Relaxed crystal structures

Pb15Zr16NbO48 (P1), relaxed in r2SCAN:
{"group": "P1", "cell": {"a": 11.771, "b": 11.745, "c": 11.853, "alpha": 60.58, "beta": 90.42, "gamma": 59.99}, "sites": [["Nb", "1a", 0.0079, 0.0786, 0.9086], ["Pb", "1a", 0.2368, 0.0203, 0.2001], ["Pb", "1a", 0.4863, 0.0257, 0.4479], ["Pb", "1a", 0.7357, 0.0259, 0.6964], ["Pb", "1a", 0.7413, 0.5276, 0.6965], ["Pb", "1a", -0.0071, 0.5394, -0.0512], ["Pb", "1a", 0.2385, 0.5259, 0.1986], ["Pb", "1a", 0.488, 0.5296, 0.4465], ["Pb", "1a", 0.245, 0.0276, 0.6952], ["Pb", "1a", 0.4993, 0.0301, -0.0546], ["Pb", "1a", 0.7313, 0.0292, 0.199], ["Pb", "1a", -0.0122, 0.026, 0.4455], ["Pb", "1a", -0.0123, 0.5248, 0.4476], ["Pb", "1a", 0.2415, 0.5351, 0.6977], ["Pb", "1a", 0.4967, 0.5196, -0.0502], ["Pb", "1a", 0.7383, 0.5282, 0.1949], ["Zr", "1a", 0.13, 0.2609, 0.8567], ["Zr", "1a", 0.3729, 0.2563, 0.1068], ["Zr", "1a", 0.6237, 0.2564, 0.3569], ["Zr", "1a", 0.8733, 0.2566, 0.605], ["Zr", "1a", 0.875, 0.7548, 0.6088], ["Zr", "1a", 0.1252, 0.7615, 0.86], ["Zr", "1a", 0.373, 0.754, 0.1058], ["Zr", "1a", 0.6231, 0.7551, 0.3566], ["Zr", "1a", 0.3745, 0.2578, 0.6063], ["Zr", "1a", 0.6339, 0.2507, 0.8594], ["Zr", "1a", 0.874, 0.252, 0.1057], ["Zr", "1a", 0.123, 0.2552, 0.3555], ["Zr", "1a", 0.1235, 0.7536, 0.3573], ["Zr", "1a", 0.3756, 0.7546, 0.6086], ["Zr", "1a", 0.6259, 0.7541, 0.8578], ["Zr", "1a", 0.8769, 0.7565, 0.1085], ["O", "1a", 0.0018, 0.2258, -0.008], ["O", "1a", 0.2263, -0.0028, -0.0039], ["O", "1a", -0.0143, 0.2792, 0.7327], ["O", "1a", 0.2724, 0.218, 0.2647], ["O", "1a", 0.5201, -0.0036, 0.2594], ["O", "1a", 0.2568, 0.2141, 0.0211], ["O", "1a", 0.5095, 0.2488, 0.5], ["O", "1a", 0.7406, -0.0024, 0.5045], ["O", "1a", 0.4924, 0.2572, 0.2438], ["O", "1a", 0.7867, 0.2174, 0.7747], ["O", "1a", 0.0254, 0.0013, 0.7666], ["O", "1a", 0.7615, 0.2174, 0.5177], ["O", "1a", 0.7586, 0.7272, 0.75], ["O", "1a", 0.0227, 0.5006, 0.7652], ["O", "1a", 0.7763, 0.7117, 0.5081], ["O", "1a", 0.0206, 0.7493, 0.0139], ["O", "1a", 0.2261, 0.498, 0.003], ["O", "1a", -0.021, 0.7612, 0.7612], ["O", "1a", 0.2575, 0.7232, 0.2501], ["O", "1a", 0.5225, 0.4984, 0.2626], ["O", "1a", 0.2842, 0.6976, 0.0123], ["O", "1a", 0.5155, 0.7579, 0.5076], ["O", "1a", 0.7254, 0.4997, 0.503], ["O", "1a", 0.4733, 0.7643, 0.2546], ["O", "1a", 0.2714, 0.2272, 0.7613], ["O", "1a", 0.5118, -0.0031, 0.7565], ["O", "1a", 0.2596, 0.2256, 0.5105], ["O", "1a", 0.5002, 0.2482, -0.005], ["O", "1a", 0.7354, -0.003, 0.0127], ["O", "1a", 0.5062, 0.2395, 0.7529], ["O", "1a", 0.7705, 0.2274, 0.2638], ["O", "1a", 0.0079, -0.0039, 0.2598], ["O", "1a", 0.7359, 0.2386, 0.0178], ["O", "1a", 0.0064, 0.2514, 0.4972], ["O", "1a", 0.2432, -0.0027, 0.5093], ["O", "1a", 0.0016, 0.2433, 0.2454], ["O", "1a", 0.0202, 0.75, 0.5145], ["O", "1a", 0.2391, 0.499, 0.5066], ["O", "1a", -0.0181, 0.7475, 0.2653], ["O", "1a", 0.2576, 0.7224, 0.7518], ["O", "1a", 0.5172, 0.4967, 0.7535], ["O", "1a", 0.2681, 0.7259, 0.5011], ["O", "1a", 0.5188, 0.7461, 0.0125], ["O", "1a", 0.7395, 0.4962, 0.0056], ["O", "1a", 0.4839, 0.7495, 0.7618], ["O", "1a", 0.7619, 0.7164, 0.2561], ["O", "1a", 0.018, 0.4974, 0.2548], ["O", "1a", 0.768, 0.726, 0.0029]]}

Pb15Zr16ReO48 (Cm), relaxed in r2SCAN:
{"group": "Cm", "cell": {"a": 16.759, "b": 16.475, "c": 11.776, "beta": 134.54}, "sites": [["Pb", "2a", 0, 0, 0], ["Pb", "2a", 0.0016, 0, 0.4848], ["Pb", "2a", 0.2401, 0, 0.4834], ["Pb", "2a", 0.2506, 0, 0.0158], ["Pb", "2a", 0.4953, 0, 0.4942], ["Pb", "2a", 0.5036, 0, 0.9928], ["Pb", "2a", 0.7477, 0, 0.0176], ["Pb", "4b", 0.2441, 0.2528, 0.9956], ["Pb", "4b", 0.2538, 0.2384, 0.5177], ["Pb", "4b", 0.4906, 0.2524, 0.9894], ["Pb", "4b", 0.498, 0.2604, 0.5096], ["Zr", "4b", 0.0128, 0.3752, 0.264], ["Zr", "4b", 0.0193, 0.1289, 0.2707], ["Zr", "4b", 0.0207, 0.1227, 0.7743], ["Zr", "4b", 0.0212, 0.3743, 0.7729], ["Zr", "4b", 0.2702, 0.3773, 0.2817], ["Zr", "4b", 0.271, 0.1268, 0.2752], ["Zr", "4b", 0.2711, 0.379, 0.7743], ["Zr", "4b", 0.272, 0.1248, 0.7779], ["Re", "2a", 0.657, 0, 0.4129], ["O", "2a", 0.034, 0, 0.2931], ["O", "2a", 0.0498, 0, 0.7796], ["O", "2a", 0.2915, 0, 0.8124], ["O", "2a", 0.2965, 0, 0.318], ["O", "2a", 0.4966, 0, 0.1866], ["O", "2a", 0.546, 0, 0.7834], ["O", "2a", 0.8027, 0, 0.8391], ["O", "2a", 0.8095, 0, 0.2995], ["O", "4b", 0.0412, 0.2489, 0.819], ["O", "4b", 0.0559, 0.2532, 0.3204], ["O", "4b", 0.1516, 0.1455, 0.776], ["O", "4b", 0.1549, 0.1214, 0.2858], ["O", "4b", 0.157, 0.3587, 0.7857], ["O", "4b", 0.1573, 0.4003, 0.2948], ["O", "4b", 0.1681, 0.112, 0.0342], ["O", "4b", 0.1677, 0.3852, 0.0384], ["O", "4b", 0.1703, 0.123, 0.5351], ["O", "4b", 0.1713, 0.4068, 0.5372], ["O", "4b", 0.2809, 0.2518, 0.2745], ["O", "4b", 0.2911, 0.2544, 0.7582], ["O", "4b", 0.3977, 0.1512, 0.0251], ["O", "4b", 0.4034, 0.3578, 0.0326], ["O", "4b", 0.404, 0.1366, 0.534], ["O", "4b", 0.408, 0.3618, 0.5347], ["O", "4b", 0.4136, 0.1117, 0.3017], ["O", "4b", 0.4163, 0.12, 0.8056], ["O", "4b", 0.4217, 0.373, 0.3155], ["O", "4b", 0.4228, 0.3876, 0.8176]]}

Pb15Zr16MoO48 (P1), relaxed in r2SCAN:
{"group": "P1", "cell": {"a": 11.713, "b": 11.72, "c": 11.849, "alpha": 59.94, "beta": 89.81, "gamma": 60.01}, "sites": [["Mo", "1a", 0.0036, 0.0289, 0.9205], ["Pb", "1a", 0.2342, 0.0255, 0.2084], ["Pb", "1a", 0.4877, 0.019, 0.4509], ["Pb", "1a", 0.736, 0.0204, 0.7016], ["Pb", "1a", 0.738, 0.5252, 0.6994], ["Pb", "1a", -0.0162, 0.5188, -0.0452], ["Pb", "1a", 0.25, 0.5135, 0.2048], ["Pb", "1a", 0.4858, 0.516, 0.4511], ["Pb", "1a", 0.2407, 0.017, 0.6996], ["Pb", "1a", 0.4973, 0.0212, -0.0477], ["Pb", "1a", 0.739, 0.0196, 0.2045], ["Pb", "1a", -0.0088, 0.0231, 0.4536], ["Pb", "1a", -0.0201, 0.5318, 0.4521], ["Pb", "1a", 0.2416, 0.5182, 0.7017], ["Pb", "1a", 0.493, 0.5131, -0.0455], ["Pb", "1a", 0.7378, 0.5261, 0.199], ["Zr", "1a", 0.1257, 0.2462, 0.8635], ["Zr", "1a", 0.3729, 0.251, 0.1059], ["Zr", "1a", 0.6246, 0.2508, 0.3577], ["Zr", "1a", 0.8754, 0.2502, 0.6056], ["Zr", "1a", 0.8764, 0.75, 0.6111], ["Zr", "1a", 0.1267, 0.7508, 0.8584], ["Zr", "1a", 0.3713, 0.7518, 0.1071], ["Zr", "1a", 0.6228, 0.7514, 0.3555], ["Zr", "1a", 0.3729, 0.2504, 0.6092], ["Zr", "1a", 0.6341, 0.2452, 0.8607], ["Zr", "1a", 0.8748, 0.249, 0.1096], ["Zr", "1a", 0.1224, 0.2575, 0.3566], ["Zr", "1a", 0.1244, 0.752, 0.3583], ["Zr", "1a", 0.3768, 0.7469, 0.6101], ["Zr", "1a", 0.6235, 0.7518, 0.8589], ["Zr", "1a", 0.8814, 0.7569, 0.1053], ["O", "1a", 0.018, 0.2561, 0.0119], ["O", "1a", 0.2036, -0.0111, 0.0004], ["O", "1a", -0.0177, 0.2448, 0.7636], ["O", "1a", 0.2684, 0.1995, 0.2607], ["O", "1a", 0.5294, -0.006, 0.2552], ["O", "1a", 0.2793, 0.1948, 0.0142], ["O", "1a", 0.5094, 0.2583, 0.5016], ["O", "1a", 0.7337, -0.0058, 0.5063], ["O", "1a", 0.4789, 0.2605, 0.2492], ["O", "1a", 0.7919, 0.1771, 0.7782], ["O", "1a", 0.0377, -0.008, 0.7285], ["O", "1a", 0.7663, 0.2184, 0.5073], ["O", "1a", 0.762, 0.7143, 0.7545], ["O", "1a", 0.0229, 0.4895, 0.7598], ["O", "1a", 0.7782, 0.7114, 0.5044], ["O", "1a", 0.0117, 0.7991, -0.0029], ["O", "1a", 0.2207, 0.4932, 0.012], ["O", "1a", -0.0186, 0.7523, 0.7616], ["O", "1a", 0.2688, 0.7036, 0.2614], ["O", "1a", 0.5238, 0.4949, 0.2569], ["O", "1a", 0.2891, 0.6938, 0.0078], ["O", "1a", 0.5139, 0.7612, 0.5035], ["O", "1a", 0.7322, 0.4932, 0.5111], ["O", "1a", 0.4789, 0.7616, 0.2488], ["O", "1a", 0.2655, 0.2127, 0.7603], ["O", "1a", 0.523, -0.0054, 0.754], ["O", "1a", 0.2739, 0.2139, 0.503], ["O", "1a", 0.5012, 0.2656, -0.0063], ["O", "1a", 0.7248, -0.005, 0.0179], ["O", "1a", 0.4942, 0.2464, 0.7552], ["O", "1a", 0.7662, 0.2174, 0.2591], ["O", "1a", 0.0224, -0.0058, 0.2605], ["O", "1a", 0.7574, 0.2259, 0.0101], ["O", "1a", 0.0086, 0.267, 0.4981], ["O", "1a", 0.232, -0.0082, 0.5115], ["O", "1a", -0.013, 0.2496, 0.2594], ["O", "1a", 0.019, 0.748, 0.5118], ["O", "1a", 0.2362, 0.4937, 0.509], ["O", "1a", -0.0225, 0.754, 0.2634], ["O", "1a", 0.2731, 0.6955, 0.7632], ["O", "1a", 0.5333, 0.4902, 0.7475], ["O", "1a", 0.2734, 0.7137, 0.5057], ["O", "1a", 0.5137, 0.7562, 0.0068], ["O", "1a", 0.7408, 0.4954, 0.0107], ["O", "1a", 0.484, 0.7503, 0.758], ["O", "1a", 0.7688, 0.707, 0.2587], ["O", "1a", 0.0294, 0.5004, 0.241], ["O", "1a", 0.7739, 0.726, 0]]}

Pb15CuZr16O48 (P1), relaxed in r2SCAN:
{"group": "P1", "cell": {"a": 11.85, "b": 11.782, "c": 11.785, "alpha": 59.99, "beta": 89.98, "gamma": 60.26}, "sites": [["Cu", "1a", 0.0855, 0.0063, 0.8946], ["Pb", "1a", 0.2776, -0.0026, 0.27], ["Pb", "1a", 0.5295, -0.0109, 0.48], ["Pb", "1a", 0.7818, -0.0049, 0.7745], ["Pb", "1a", 0.7916, 0.4613, 0.7724], ["Pb", "1a", 0.0272, 0.4526, 0.0291], ["Pb", "1a", 0.2926, 0.4717, 0.261], ["Pb", "1a", 0.5233, 0.4526, 0.5249], ["Pb", "1a", 0.2959, -0.0425, 0.7573], ["Pb", "1a", 0.5423, -0.0336, 0.0171], ["Pb", "1a", 0.7796, -0.0524, 0.2789], ["Pb", "1a", 0.0436, -0.0371, 0.517], ["Pb", "1a", 0.0286, 0.4969, 0.519], ["Pb", "1a", 0.2786, 0.4884, 0.7301], ["Pb", "1a", 0.5284, 0.4977, 0.0176], ["Pb", "1a", 0.7798, 0.4879, 0.2309], ["Zr", "1a", 0.1307, 0.2461, 0.8766], ["Zr", "1a", 0.3786, 0.2508, 0.117], ["Zr", "1a", 0.633, 0.242, 0.3749], ["Zr", "1a", 0.8711, 0.2576, 0.6118], ["Zr", "1a", 0.8783, 0.7472, 0.6304], ["Zr", "1a", 0.1282, 0.7376, 0.8788], ["Zr", "1a", 0.3719, 0.7506, 0.1279], ["Zr", "1a", 0.6253, 0.7405, 0.3747], ["Zr", "1a", 0.3765, 0.2407, 0.6261], ["Zr", "1a", 0.6304, 0.2458, 0.8806], ["Zr", "1a", 0.8796, 0.2346, 0.1277], ["Zr", "1a", 0.1261, 0.2487, 0.3795], ["Zr", "1a", 0.1281, 0.752, 0.3635], ["Zr", "1a", 0.3828, 0.7395, 0.6261], ["Zr", "1a", 0.6316, 0.748, 0.8698], ["Zr", "1a", 0.8853, 0.7439, 0.125], ["O", "1a", -0.0216, 0.2943, -0.0184], ["O", "1a", 0.2214, 0.003, -0.0047], ["O", "1a", -0.0201, 0.2392, 0.7712], ["O", "1a", 0.2234, 0.2578, 0.2291], ["O", "1a", 0.4735, 0.0047, 0.2605], ["O", "1a", 0.2357, 0.264, -0.0068], ["O", "1a", 0.4794, 0.2903, 0.482], ["O", "1a", 0.7309, 0.0012, 0.5006], ["O", "1a", 0.4798, 0.242, 0.2704], ["O", "1a", 0.7215, 0.2607, 0.7262], ["O", "1a", -0.0205, 0.0047, 0.7659], ["O", "1a", 0.733, 0.2684, 0.4897], ["O", "1a", 0.7566, 0.7306, 0.7564], ["O", "1a", -0.0176, 0.5004, 0.7232], ["O", "1a", 0.7231, 0.7839, 0.481], ["O", "1a", -0.0236, 0.75, -0.0212], ["O", "1a", 0.2541, 0.4992, 0.0087], ["O", "1a", 0.0039, 0.7613, 0.7297], ["O", "1a", 0.272, 0.7149, 0.273], ["O", "1a", 0.4803, 0.5027, 0.2197], ["O", "1a", 0.2166, 0.7782, -0.0057], ["O", "1a", 0.4788, 0.7559, 0.4808], ["O", "1a", 0.7532, 0.5015, 0.5051], ["O", "1a", 0.5, 0.7654, 0.2255], ["O", "1a", 0.2312, 0.2558, 0.7352], ["O", "1a", 0.496, -0.0009, 0.7551], ["O", "1a", 0.2516, 0.2551, 0.487], ["O", "1a", 0.5067, 0.2288, 0.0062], ["O", "1a", 0.7332, 0.0003, -0.0277], ["O", "1a", 0.475, 0.2814, 0.733], ["O", "1a", 0.7318, 0.2571, 0.2329], ["O", "1a", 0.0055, -0.0026, 0.2634], ["O", "1a", 0.7519, 0.2623, -0.019], ["O", "1a", 0.0006, 0.2345, 0.5021], ["O", "1a", 0.2324, 0.0011, 0.474], ["O", "1a", -0.0267, 0.2844, 0.2305], ["O", "1a", -0.0264, 0.756, 0.4794], ["O", "1a", 0.224, 0.5035, 0.512], ["O", "1a", -0.0135, 0.7636, 0.2438], ["O", "1a", 0.2338, 0.7866, 0.7363], ["O", "1a", 0.4819, 0.4997, 0.7521], ["O", "1a", 0.2287, 0.7402, 0.5232], ["O", "1a", 0.4693, 0.7583, -0.0254], ["O", "1a", 0.7241, 0.5046, 0.0085], ["O", "1a", 0.4861, 0.7689, 0.7362], ["O", "1a", 0.73, 0.7911, 0.2317], ["O", "1a", -0.0204, 0.5026, 0.25], ["O", "1a", 0.7275, 0.7438, 0.0202]]}

AgPb15Zr16O48 (R3), relaxed in r2SCAN:
{"group": "R3", "cell": {"a": 11.713, "c": 28.98}, "sites": [["Ag", "3a", 0, 0, 0], ["Pb", "3a", 0, 0, 0.2455], ["Pb", "3a", 0, 0, 0.495], ["Pb", "3a", 0, 0, 0.7448], ["Pb", "9b", 0.0001, 0.5, 0.7449], ["Pb", "9b", 0.0019, 0.4994, 0.9949], ["Pb", "9b", 0.0036, 0.5009, 0.4953], ["Pb", "9b", 0.1649, 0.335, 0.5779], ["Zr", "3a", 0, 0, 0.1303], ["Zr", "3a", 0, 0, 0.3803], ["Zr", "3a", 0, 0, 0.6307], ["Zr", "3a", 0, 0, 0.8823], ["Zr", "9b", 0.0006, 0.5013, 0.8807], ["Zr", "9b", 0.0056, 0.5024, 0.6304], ["Zr", "9b", 0.1665, 0.8323, 0.4634], ["Zr", "9b", 0.1683, 0.8314, 0.7132], ["O", "9b", 0.0064, 0.7274, 0.7617], ["O", "9b", 0.0062, 0.729, 0.2631], ["O", "9b", 0.0063, 0.7776, 0.5123], ["O", "9b", 0.0084, 0.2844, 0.0131], ["O", "9b", 0.009, 0.2296, 0.2642], ["O", "9b", 0.0092, 0.2308, 0.7635], ["O", "9b", 0.009, 0.2802, 0.5139], ["O", "9b", 0.0088, 0.7868, 0.013], ["O", "9b", 0.0524, 0.1663, 0.9249], ["O", "9b", 0.0527, 0.1587, 0.4299], ["O", "9b", 0.0565, 0.8974, 0.1798], ["O", "9b", 0.0574, 0.8969, 0.6797], ["O", "9b", 0.1733, 0.1142, 0.845], ["O", "9b", 0.1743, 0.0616, 0.0964], ["O", "9b", 0.1741, 0.0627, 0.5963], ["O", "9b", 0.1747, 0.1142, 0.3467]]}

AgPb15Zr16O48 (R3), relaxed in r2SCANh:
{"group": "R3", "cell": {"a": 11.695, "c": 28.944}, "sites": [["Ag", "3a", 0, 0, 0], ["Pb", "3a", 0, 0, 0.2456], ["Pb", "3a", 0, 0, 0.4953], ["Pb", "3a", 0, 0, 0.7449], ["Pb", "9b", 0, 0.4997, 0.7449], ["Pb", "9b", 0.0019, 0.4992, 0.9949], ["Pb", "9b", 0.0035, 0.501, 0.4952], ["Pb", "9b", 0.1649, 0.336, 0.578], ["Zr", "3a", 0, 0, 0.131], ["Zr", "3a", 0, 0, 0.3809], ["Zr", "3a", 0, 0, 0.6312], ["Zr", "3a", 0, 0, 0.8829], ["Zr", "9b", 0.0005, 0.5014, 0.8813], ["Zr", "9b", 0.0054, 0.5024, 0.631], ["Zr", "9b", 0.1663, 0.8323, 0.4642], ["Zr", "9b", 0.1682, 0.8316, 0.7139], ["O", "9b", 0.0071, 0.7299, 0.7628], ["O", "9b", 0.0066, 0.7314, 0.264], ["O", "9b", 0.0066, 0.7759, 0.5132], ["O", "9b", 0.0091, 0.283, 0.0142], ["O", "9b", 0.0091, 0.7847, 0.0139], ["O", "9b", 0.0096, 0.2319, 0.2653], ["O", "9b", 0.0096, 0.233, 0.7646], ["O", "9b", 0.0096, 0.2787, 0.515], ["O", "9b", 0.0533, 0.1659, 0.9259], ["O", "9b", 0.0543, 0.1584, 0.4309], ["O", "9b", 0.0595, 0.8995, 0.6807], ["O", "9b", 0.0586, 0.8998, 0.1807], ["O", "9b", 0.1744, 0.0635, 0.0972], ["O", "9b", 0.1738, 0.1129, 0.8461], ["O", "9b", 0.1746, 0.0649, 0.5973], ["O", "9b", 0.175, 0.1126, 0.3476]]}

Pb15Zr16WO48 (P1), relaxed in r2SCAN:
{"group": "P1", "cell": {"a": 11.762, "b": 11.76, "c": 11.806, "alpha": 60.83, "beta": 90.55, "gamma": 60.01}, "sites": [["W", "1a", 0.0083, 0.081, 0.9199], ["Pb", "1a", 0.2354, 0.0423, 0.2268], ["Pb", "1a", 0.4777, 0.0105, 0.4665], ["Pb", "1a", 0.7301, 0.0352, 0.7108], ["Pb", "1a", 0.7432, 0.5278, 0.7041], ["Pb", "1a", 0.0112, 0.5303, -0.034], ["Pb", "1a", 0.2414, 0.518, 0.2072], ["Pb", "1a", 0.496, 0.5197, 0.4582], ["Pb", "1a", 0.2736, 0.0063, 0.7176], ["Pb", "1a", 0.5151, 0.0269, -0.0371], ["Pb", "1a", 0.7657, 0.0024, 0.2214], ["Pb", "1a", -0.0148, 0.0289, 0.4567], ["Pb", "1a", -0.0185, 0.5402, 0.4668], ["Pb", "1a", 0.2356, 0.5289, 0.7093], ["Pb", "1a", 0.4852, 0.54, -0.0328], ["Pb", "1a", 0.722, 0.5197, 0.2126], ["Zr", "1a", 0.1311, 0.2621, 0.8632], ["Zr", "1a", 0.3824, 0.2501, 0.1159], ["Zr", "1a", 0.6244, 0.2503, 0.3679], ["Zr", "1a", 0.8775, 0.2573, 0.6149], ["Zr", "1a", 0.8746, 0.7574, 0.6195], ["Zr", "1a", 0.1221, 0.7658, 0.8691], ["Zr", "1a", 0.3632, 0.7628, 0.1156], ["Zr", "1a", 0.6227, 0.7546, 0.3633], ["Zr", "1a", 0.375, 0.2562, 0.6166], ["Zr", "1a", 0.6345, 0.2527, 0.8734], ["Zr", "1a", 0.8735, 0.2523, 0.1142], ["Zr", "1a", 0.1193, 0.2586, 0.3701], ["Zr", "1a", 0.1282, 0.7534, 0.3654], ["Zr", "1a", 0.3765, 0.7472, 0.6219], ["Zr", "1a", 0.6324, 0.75, 0.8698], ["Zr", "1a", 0.8779, 0.7495, 0.1195], ["O", "1a", -0.0004, 0.2147, -0.0013], ["O", "1a", 0.2209, 0.0026, -0.0181], ["O", "1a", -0.0086, 0.2924, 0.7228], ["O", "1a", 0.2719, 0.2144, 0.2747], ["O", "1a", 0.5123, -0.0042, 0.2663], ["O", "1a", 0.2424, 0.2248, 0.0327], ["O", "1a", 0.5145, 0.2287, 0.5127], ["O", "1a", 0.7611, -0.0015, 0.4986], ["O", "1a", 0.4934, 0.2661, 0.2404], ["O", "1a", 0.7972, 0.218, 0.7969], ["O", "1a", 0.0212, 0.0029, 0.7863], ["O", "1a", 0.7488, 0.2262, 0.5354], ["O", "1a", 0.7509, 0.745, 0.7486], ["O", "1a", 0.0183, 0.4994, 0.7777], ["O", "1a", 0.7773, 0.7081, 0.5192], ["O", "1a", 0.0182, 0.7279, 0.0185], ["O", "1a", 0.2318, 0.4925, 0.011], ["O", "1a", -0.006, 0.7534, 0.7632], ["O", "1a", 0.267, 0.7198, 0.2658], ["O", "1a", 0.5218, 0.4927, 0.2756], ["O", "1a", 0.2831, 0.689, 0.0297], ["O", "1a", 0.5145, 0.7573, 0.5144], ["O", "1a", 0.7266, 0.4984, 0.5127], ["O", "1a", 0.4879, 0.7536, 0.2558], ["O", "1a", 0.2744, 0.2511, 0.7698], ["O", "1a", 0.4869, -0.0042, 0.7605], ["O", "1a", 0.2447, 0.2416, 0.5176], ["O", "1a", 0.4875, 0.2456, -0.0145], ["O", "1a", 0.7416, -0.0068, 0.0273], ["O", "1a", 0.5364, 0.2087, 0.7641], ["O", "1a", 0.7719, 0.2521, 0.273], ["O", "1a", -0.0185, -0.0045, 0.2714], ["O", "1a", 0.7282, 0.2419, 0.0329], ["O", "1a", -0.0062, 0.2398, 0.4932], ["O", "1a", 0.2672, -0.0063, 0.5223], ["O", "1a", 0.0287, 0.212, 0.2576], ["O", "1a", 0.0218, 0.7198, 0.5225], ["O", "1a", 0.2619, 0.4963, 0.5178], ["O", "1a", -0.0084, 0.739, 0.2729], ["O", "1a", 0.2628, 0.7309, 0.7667], ["O", "1a", 0.512, 0.4947, 0.75], ["O", "1a", 0.245, 0.753, 0.5043], ["O", "1a", 0.5124, 0.7216, 0.0201], ["O", "1a", 0.7563, 0.4933, 0.0158], ["O", "1a", 0.4935, 0.7386, 0.7731], ["O", "1a", 0.7673, 0.7201, 0.2701], ["O", "1a", 0.0084, 0.4955, 0.2533], ["O", "1a", 0.7415, 0.7566, 0.0035]]}

Pb16AuZr15O48 (P1), relaxed in r2SCAN:
{"group": "P1", "cell": {"a": 11.852, "b": 11.71, "c": 11.758, "alpha": 60.23, "beta": 90.54, "gamma": 60.31}, "sites": [["Pb", "1a", 0, 0, 0], ["Pb", "1a", 0.2387, -0.006, 0.2449], ["Pb", "1a", 0.4917, -0.0099, 0.4991], ["Pb", "1a", 0.7482, -0.0106, 0.7567], ["Pb", "1a", 0.7453, 0.4921, 0.7495], ["Pb", "1a", -0.0053, 0.4915, 0.0012], ["Pb", "1a", 0.2407, 0.4928, 0.2472], ["Pb", "1a", 0.494, 0.4967, 0.5011], ["Pb", "1a", 0.2418, -0.0023, 0.7503], ["Pb", "1a", 0.4978, -0.0025, -0.0085], ["Pb", "1a", 0.7423, -0.0083, 0.25], ["Pb", "1a", -0.0061, -0.0113, 0.4957], ["Pb", "1a", -0.0037, 0.4822, 0.5141], ["Pb", "1a", 0.2443, 0.4854, 0.7538], ["Pb", "1a", 0.489, 0.497, -0.0004], ["Pb", "1a", 0.741, 0.5011, 0.2466], ["Au", "1a", 0.162, 0.2151, 0.8891], ["Zr", "1a", 0.3998, 0.2211, 0.1355], ["Zr", "1a", 0.6497, 0.2232, 0.3839], ["Zr", "1a", 0.8998, 0.2198, 0.6354], ["Zr", "1a", 0.9021, 0.7202, 0.6371], ["Zr", "1a", 0.1498, 0.7228, 0.8849], ["Zr", "1a", 0.3995, 0.7232, 0.1361], ["Zr", "1a", 0.6513, 0.7213, 0.3856], ["Zr", "1a", 0.4074, 0.2218, 0.629], ["Zr", "1a", 0.6532, 0.22, 0.8869], ["Zr", "1a", 0.8974, 0.2227, 0.1372], ["Zr", "1a", 0.1506, 0.2207, 0.3865], ["Zr", "1a", 0.1514, 0.7188, 0.3872], ["Zr", "1a", 0.4013, 0.7208, 0.6373], ["Zr", "1a", 0.652, 0.7208, 0.886], ["Zr", "1a", 0.9012, 0.7214, 0.1376], ["O", "1a", 0.0455, 0.1643, 0.037], ["O", "1a", 0.2911, -0.0281, -0.0072], ["O", "1a", 0.0561, 0.2261, 0.7446], ["O", "1a", 0.2995, 0.2222, 0.2757], ["O", "1a", 0.5461, -0.0349, 0.2795], ["O", "1a", 0.2854, 0.1948, 0.0291], ["O", "1a", 0.5513, 0.1768, 0.5233], ["O", "1a", 0.8034, -0.039, 0.4942], ["O", "1a", 0.5513, 0.2183, 0.2424], ["O", "1a", 0.8058, 0.2216, 0.7811], ["O", "1a", 0.0509, -0.0339, 0.7814], ["O", "1a", 0.793, 0.1904, 0.5326], ["O", "1a", 0.8003, 0.7187, 0.7764], ["O", "1a", 0.0519, 0.4565, 0.7825], ["O", "1a", 0.8011, 0.6857, 0.5292], ["O", "1a", 0.049, 0.6814, 0.0244], ["O", "1a", 0.3017, 0.4636, -0.0012], ["O", "1a", 0.0497, 0.716, 0.7491], ["O", "1a", 0.2927, 0.7318, 0.2697], ["O", "1a", 0.5424, 0.4666, 0.276], ["O", "1a", 0.2987, 0.6892, 0.028], ["O", "1a", 0.5515, 0.6829, 0.5276], ["O", "1a", 0.8021, 0.4626, 0.4999], ["O", "1a", 0.5495, 0.7143, 0.2508], ["O", "1a", 0.3158, 0.2225, 0.7752], ["O", "1a", 0.5589, -0.0369, 0.7904], ["O", "1a", 0.3045, 0.1763, 0.5368], ["O", "1a", 0.5434, 0.1831, 0.019], ["O", "1a", 0.7892, -0.0368, -0.0125], ["O", "1a", 0.5548, 0.23, 0.7339], ["O", "1a", 0.8, 0.2191, 0.2798], ["O", "1a", 0.0492, -0.0386, 0.296], ["O", "1a", 0.7999, 0.1708, 0.0437], ["O", "1a", 0.0497, 0.189, 0.5279], ["O", "1a", 0.2972, -0.0363, 0.4943], ["O", "1a", 0.0447, 0.2273, 0.2432], ["O", "1a", 0.0539, 0.6799, 0.5301], ["O", "1a", 0.3011, 0.4644, 0.4884], ["O", "1a", 0.0452, 0.7277, 0.2423], ["O", "1a", 0.2994, 0.7185, 0.7758], ["O", "1a", 0.5554, 0.4626, 0.786], ["O", "1a", 0.3059, 0.6759, 0.5351], ["O", "1a", 0.5479, 0.6917, 0.0246], ["O", "1a", 0.7947, 0.4628, -0.0071], ["O", "1a", 0.546, 0.7283, 0.7429], ["O", "1a", 0.7944, 0.7205, 0.2713], ["O", "1a", 0.0552, 0.4623, 0.2846], ["O", "1a", 0.8062, 0.671, 0.0389]]}
